Relaxed surfaces of YPtNbO6 (Pna21)

Miller indices refer to the conventional cell with roughly a = 11.2 Å, b = 5.2 Å, c = 7.5 Å. A slab's termination, or an adsorbate's site, needn't be the most stable one. Unless it was free, the lattice is the bulk crystal's, which may come from another functional.

A (310) slab (12 Nb, 72 O, 12 Pt and 12 Y atoms), relaxed in r2SCAN:
108
Lattice="7.4306 0 0 0 19.2495 0 0 0 24.4353" pbc="T T F"
O 6.505 1.332 7.75
O 0.771 9.482 7.745
O 5.564 16.109 8.026
O 0.28 4.169 8.213
O 3.351 17.797 8.25
O 3.572 4.215 8.318
Pt 0.015 15.887 8.351
O 0.247 17.783 8.352
O 7.258 13.959 8.49
Y 5.645 3.21 8.679
O 3.98 14.039 8.714
O 1.786 0.929 8.812
O 1.985 6.462 8.758
O 1.91 15.54 8.759
Nb 3.875 15.996 8.86
Nb 7.307 0.272 8.991
Pt 0.08 5.961 9.039
O 5.644 10.188 9.013
O 5.637 5.449 9.05
Y 5.628 12.509 9.073
Pt 3.619 0.185 9.205
Nb 3.684 5.922 9.275
Nb 0.251 9.505 9.389
Y 1.863 3.155 9.464
Y 1.838 13.416 9.528
O 5.483 18.871 9.603
Pt 3.863 9.665 9.74
O 0.399 11.577 9.736
O 4.302 7.721 9.817
O 3.475 11.654 9.836
O 3.998 2.049 9.996
O 7.085 7.734 9.953
O 7.084 2.216 10.107
O 1.996 9.217 10.295
O 0.576 5.102 10.673
O 4.157 16.294 10.663
O 3.317 4.985 10.829
O 6.85 16.459 11.056
O 3.385 19.115 11.103
O 0.255 19.16 11.115
O 5.623 12.255 11.247
O 0.511 13.738 11.424
O 3.239 13.722 11.49
O 1.858 2.341 11.591
O 7.182 9.801 11.727
O 4.078 9.863 11.667
Pt 0.055 11.781 11.71
Y 5.488 18.101 11.735
Y 5.633 8.088 11.855
Nb 3.767 11.987 11.909
Pt 7.406 1.678 11.975
Nb 3.699 1.8 12.091
O 5.671 5.783 12.185
O 1.955 11.361 12.25
O 1.844 16.096 12.156
O 5.559 1.048 12.279
Nb 7.414 15.344 12.344
Nb 0.052 5.157 12.526
Pt 3.69 15.466 12.46
Y 1.918 9.056 12.58
Pt 3.77 5.362 12.725
O 3.466 7.342 12.708
Y 1.773 18.292 12.7
O 0.363 7.28 12.769
O 5.574 14.802 12.844
O 6.954 3.421 12.945
O 4.227 3.405 13.011
O 1.908 4.888 13.189
O 3.97 17.233 13.321
O 7.1 17.278 13.333
O 3.134 0.684 13.38
O 7.032 12.158 13.607
O 0.442 0.849 13.772
O 4.291 12.042 13.762
O 5.711 7.926 14.14
O 3.369 14.927 14.328
O 0.283 15.095 14.439
O 3.37 9.409 14.482
O 7.191 5.489 14.599
O 0.586 9.423 14.618
O 4.114 5.567 14.699
Pt 0.147 7.478 14.696
O 1.768 17.522 14.832
Y 5.554 3.728 14.907
Nb 3.967 7.639 15.046
Y 5.579 13.988 14.971
Nb 7.4 11.222 15.161
Pt 7.335 16.958 15.23
Y 1.912 4.634 15.363
O 1.929 6.955 15.423
Pt 3.796 11.183 15.397
O 1.922 11.694 15.385
Nb 3.592 16.871 15.444
Nb 0.159 1.147 15.575
O 5.501 16.214 15.623
O 5.625 1.603 15.677
O 0.265 3.104 15.721
O 5.7 10.681 15.677
Y 1.93 13.934 15.756
O 3.543 3.184 15.945
Pt 3.73 1.257 16.085
O 7.287 12.928 16.117
O 3.962 18.61 16.084
O 3.995 12.974 16.222
O 7.066 18.596 16.186
O 1.849 1.035 16.409
O 4.486 7.662 16.69
O 2.79 15.812 16.686

A (310) slab with H2O added as an adsorbate (2 H, 12 Nb, 73 O, 12 Pt and 12 Y atoms), relaxed in r2SCAN with the first 70 atoms held:
111
Lattice="7.4306 0 0 0 19.2495 0 0 0 24.4353" pbc="T T F"
O 6.505 1.332 6.5
O 0.771 9.482 6.495
O 5.564 16.109 6.776
O 0.28 4.169 6.963
O 3.351 17.797 7
O 3.572 4.215 7.068
Pt 0.015 15.887 7.101
O 0.247 17.783 7.102
O 7.258 13.959 7.24
Y 5.645 3.21 7.429
O 1.985 6.462 7.508
O 3.98 14.039 7.464
O 1.91 15.54 7.509
O 1.786 0.929 7.562
Nb 3.875 15.996 7.61
Nb 7.307 0.272 7.741
O 5.637 5.449 7.8
Pt 0.08 5.961 7.789
O 5.644 10.188 7.763
Y 5.628 12.509 7.823
Pt 3.619 0.185 7.955
Nb 3.684 5.922 8.025
Nb 0.251 9.505 8.139
Y 1.863 3.155 8.214
Y 1.838 13.416 8.278
O 5.483 18.871 8.353
Pt 3.863 9.665 8.49
O 0.399 11.577 8.486
O 4.302 7.721 8.567
O 3.475 11.654 8.586
O 3.998 2.049 8.746
O 7.085 7.734 8.703
O 7.084 2.216 8.857
O 1.996 9.217 9.045
O 0.576 5.102 9.423
O 4.157 16.294 9.413
O 3.317 4.985 9.579
O 6.85 16.459 9.806
O 3.385 19.115 9.853
O 0.255 19.16 9.865
O 5.623 12.255 9.997
O 0.511 13.738 10.174
O 3.239 13.722 10.24
O 1.858 2.341 10.341
O 4.078 9.863 10.417
O 7.182 9.801 10.477
Pt 0.055 11.781 10.46
Y 5.488 18.101 10.485
Y 5.633 8.088 10.605
Pt 7.406 1.678 10.725
Nb 3.767 11.987 10.659
Nb 3.699 1.8 10.841
O 5.671 5.783 10.935
O 1.844 16.096 10.906
O 5.559 1.048 11.029
O 1.955 11.361 11
Nb 7.414 15.344 11.094
Pt 3.69 15.466 11.21
Nb 0.052 5.157 11.276
Y 1.918 9.056 11.33
Y 1.773 18.292 11.45
Pt 3.77 5.362 11.475
O 0.363 7.28 11.519
O 3.466 7.342 11.458
O 5.574 14.802 11.594
O 6.954 3.421 11.695
O 4.227 3.405 11.761
O 1.908 4.888 11.939
O 3.97 17.233 12.071
O 7.1 17.278 12.083
O 3.133 0.687 12.131
O 7.022 12.161 12.358
O 0.443 0.847 12.521
O 4.23 12.044 12.491
O 5.717 7.912 12.913
O 3.376 14.927 13.077
O 3.387 9.382 13.177
O 0.286 15.084 13.183
O 7.193 5.477 13.352
Pt 0.164 7.467 13.448
O 0.613 9.405 13.366
O 4.123 5.578 13.459
O 1.77 17.508 13.582
Y 5.557 3.71 13.654
Y 5.578 13.936 13.692
Nb 3.963 7.647 13.752
Nb 0.009 11.222 13.902
Pt 7.336 16.939 13.976
Y 1.91 4.603 14.105
O 1.947 11.684 14.057
O 1.941 6.938 14.153
Pt 3.822 11.139 14.183
Nb 3.601 16.852 14.193
Nb 0.159 1.128 14.326
O 5.627 1.592 14.428
O 5.747 10.667 14.447
O 5.507 16.19 14.368
O 0.261 3.094 14.477
Y 1.954 13.904 14.485
O 3.548 3.179 14.692
Pt 3.733 1.242 14.834
O 3.965 18.595 14.834
O 7.314 12.918 14.868
O 7.063 18.585 14.929
O 4.018 12.946 14.994
O 1.851 1.024 15.158
O 2.798 15.79 15.432
O 4.336 7.906 15.462
H 3.877 9.28 15.904
O 3.502 10.242 16.003
H 4.097 10.716 16.601

A (310) slab with NH3 added as an adsorbate (3 H, 1 N, 12 Nb, 72 O, 12 Pt and 12 Y atoms), relaxed in r2SCAN with the first 70 atoms held:
112
Lattice="7.4306 0 0 0 19.2495 0 0 0 24.4353" pbc="T T F"
O 6.505 1.332 6.5
O 0.771 9.482 6.495
O 5.564 16.109 6.776
O 0.28 4.169 6.963
O 3.351 17.797 7
O 3.572 4.215 7.068
Pt 0.015 15.887 7.101
O 0.247 17.783 7.102
O 7.258 13.959 7.24
Y 5.645 3.21 7.429
O 1.985 6.462 7.508
O 3.98 14.039 7.464
O 1.91 15.54 7.509
O 1.786 0.929 7.562
Nb 3.875 15.996 7.61
Nb 7.307 0.272 7.741
O 5.637 5.449 7.8
Pt 0.08 5.961 7.789
O 5.644 10.188 7.763
Y 5.628 12.509 7.823
Pt 3.619 0.185 7.955
Nb 3.684 5.922 8.025
Nb 0.251 9.505 8.139
Y 1.863 3.155 8.214
Y 1.838 13.416 8.278
O 5.483 18.871 8.353
Pt 3.863 9.665 8.49
O 0.399 11.577 8.486
O 4.302 7.721 8.567
O 3.475 11.654 8.586
O 3.998 2.049 8.746
O 7.085 7.734 8.703
O 7.084 2.216 8.857
O 1.996 9.217 9.045
O 0.576 5.102 9.423
O 4.157 16.294 9.413
O 3.317 4.985 9.579
O 6.85 16.459 9.806
O 3.385 19.115 9.853
O 0.255 19.16 9.865
O 5.623 12.255 9.997
O 0.511 13.738 10.174
O 3.239 13.722 10.24
O 1.858 2.341 10.341
O 4.078 9.863 10.417
O 7.182 9.801 10.477
Pt 0.055 11.781 10.46
Y 5.488 18.101 10.485
Y 5.633 8.088 10.605
Pt 7.406 1.678 10.725
Nb 3.767 11.987 10.659
Nb 3.699 1.8 10.841
O 5.671 5.783 10.935
O 1.844 16.096 10.906
O 5.559 1.048 11.029
O 1.955 11.361 11
Nb 7.414 15.344 11.094
Pt 3.69 15.466 11.21
Nb 0.052 5.157 11.276
Y 1.918 9.056 11.33
Y 1.773 18.292 11.45
Pt 3.77 5.362 11.475
O 0.363 7.28 11.519
O 3.466 7.342 11.458
O 5.574 14.802 11.594
O 6.954 3.421 11.695
O 4.227 3.405 11.761
O 1.908 4.888 11.939
O 3.97 17.233 12.071
O 7.1 17.278 12.083
O 3.133 0.687 12.131
O 7.03 12.171 12.356
O 0.442 0.847 12.522
O 4.226 12.041 12.482
O 5.722 7.916 12.905
O 3.371 14.927 13.075
O 3.38 9.376 13.234
O 0.281 15.085 13.183
O 7.194 5.477 13.352
Pt 0.165 7.464 13.45
O 0.608 9.409 13.375
O 4.117 5.564 13.453
O 1.766 17.51 13.582
Y 5.555 3.71 13.655
Y 5.563 13.937 13.688
Nb 3.98 7.63 13.772
Nb 7.423 11.222 13.896
Pt 7.332 16.94 13.977
Y 1.91 4.604 14.106
O 1.932 6.937 14.185
Pt 3.815 11.142 14.221
O 1.93 11.671 14.155
Nb 3.597 16.855 14.193
Nb 0.158 1.129 14.326
O 5.624 1.59 14.429
O 5.501 16.191 14.368
O 0.259 3.093 14.48
O 5.745 10.662 14.455
Y 1.943 13.917 14.474
O 3.546 3.177 14.697
Pt 3.73 1.242 14.837
O 3.961 18.594 14.837
O 7.295 12.919 14.866
O 7.061 18.584 14.932
O 4.006 12.967 15.006
O 1.848 1.024 15.163
O 2.787 15.793 15.431
O 4.417 7.749 15.464
H 3.908 9.361 16.053
N 3.528 10.328 16.052
H 2.542 10.317 16.294
H 4.028 10.915 16.715

A (310) slab with NH3 added as an adsorbate (3 H, 1 N, 12 Nb, 72 O, 12 Pt and 12 Y atoms), relaxed in HSE06+D4 with the first 70 atoms held:
112
Lattice="7.4306 0 0 0 19.2495 0 0 0 24.4353" pbc="T T F"
O 6.505 1.332 6.5
O 0.771 9.482 6.495
O 5.564 16.109 6.776
O 0.28 4.169 6.963
O 3.351 17.797 7
O 3.572 4.215 7.068
Pt 0.015 15.887 7.101
O 0.247 17.783 7.102
O 7.258 13.959 7.24
Y 5.645 3.21 7.429
O 1.985 6.462 7.508
O 3.98 14.039 7.464
O 1.91 15.54 7.509
O 1.786 0.929 7.562
Nb 3.875 15.996 7.61
Nb 7.307 0.272 7.741
O 5.637 5.449 7.8
Pt 0.08 5.961 7.789
O 5.644 10.188 7.763
Y 5.628 12.509 7.823
Pt 3.619 0.185 7.955
Nb 3.684 5.922 8.025
Nb 0.251 9.505 8.139
Y 1.863 3.155 8.214
Y 1.838 13.416 8.278
O 5.483 18.871 8.353
Pt 3.863 9.665 8.49
O 0.399 11.577 8.486
O 4.302 7.721 8.567
O 3.475 11.654 8.586
O 3.998 2.049 8.746
O 7.085 7.734 8.703
O 7.084 2.216 8.857
O 1.996 9.217 9.045
O 0.576 5.102 9.423
O 4.157 16.294 9.413
O 3.317 4.985 9.579
O 6.85 16.459 9.806
O 3.385 19.115 9.853
O 0.255 19.16 9.865
O 5.623 12.255 9.997
O 0.511 13.738 10.174
O 3.239 13.722 10.24
O 1.858 2.341 10.341
O 4.078 9.863 10.417
O 7.182 9.801 10.477
Pt 0.055 11.781 10.46
Y 5.488 18.101 10.485
Y 5.633 8.088 10.605
Pt 7.406 1.678 10.725
Nb 3.767 11.987 10.659
Nb 3.699 1.8 10.841
O 5.671 5.783 10.935
O 1.844 16.096 10.906
O 5.559 1.048 11.029
O 1.955 11.361 11
Nb 7.414 15.344 11.094
Pt 3.69 15.466 11.21
Nb 0.052 5.157 11.276
Y 1.918 9.056 11.33
Y 1.773 18.292 11.45
Pt 3.77 5.362 11.475
O 0.363 7.28 11.519
O 3.466 7.342 11.458
O 5.574 14.802 11.594
O 6.954 3.421 11.695
O 4.227 3.405 11.761
O 1.908 4.888 11.939
O 3.97 17.233 12.071
O 7.1 17.278 12.083
O 3.108 0.705 12.106
O 7.039 12.153 12.341
O 0.407 0.852 12.509
O 4.219 12.046 12.459
O 5.714 7.896 12.894
O 3.377 14.944 13.06
O 3.382 9.37 13.222
O 0.279 15.093 13.167
O 7.195 5.476 13.327
O 4.112 5.558 13.439
Pt 0.15 7.457 13.424
O 0.586 9.396 13.363
Y 5.527 3.725 13.622
O 1.782 17.503 13.564
Nb 3.963 7.631 13.731
Y 5.574 13.937 13.671
Nb 7.423 11.214 13.866
Pt 7.356 16.928 13.947
Y 1.911 4.605 14.074
O 1.927 6.925 14.119
O 1.929 11.657 14.122
Nb 3.611 16.833 14.149
Pt 3.811 11.141 14.182
Nb 0.038 1.128 14.269
O 5.555 1.563 14.315
O 5.503 16.205 14.333
O 5.742 10.7 14.404
Y 1.958 13.891 14.425
O 0.25 3.06 14.488
O 3.549 3.16 14.642
Pt 3.632 1.223 14.769
O 7.313 12.915 14.82
O 3.959 18.617 14.761
O 7.126 18.619 14.882
O 4.003 12.958 14.95
O 1.845 1.078 15.142
O 4.391 7.75 15.414
O 2.787 15.794 15.373
H 3.906 9.351 15.987
N 3.531 10.321 15.993
H 2.548 10.309 16.238
H 4.032 10.897 16.661
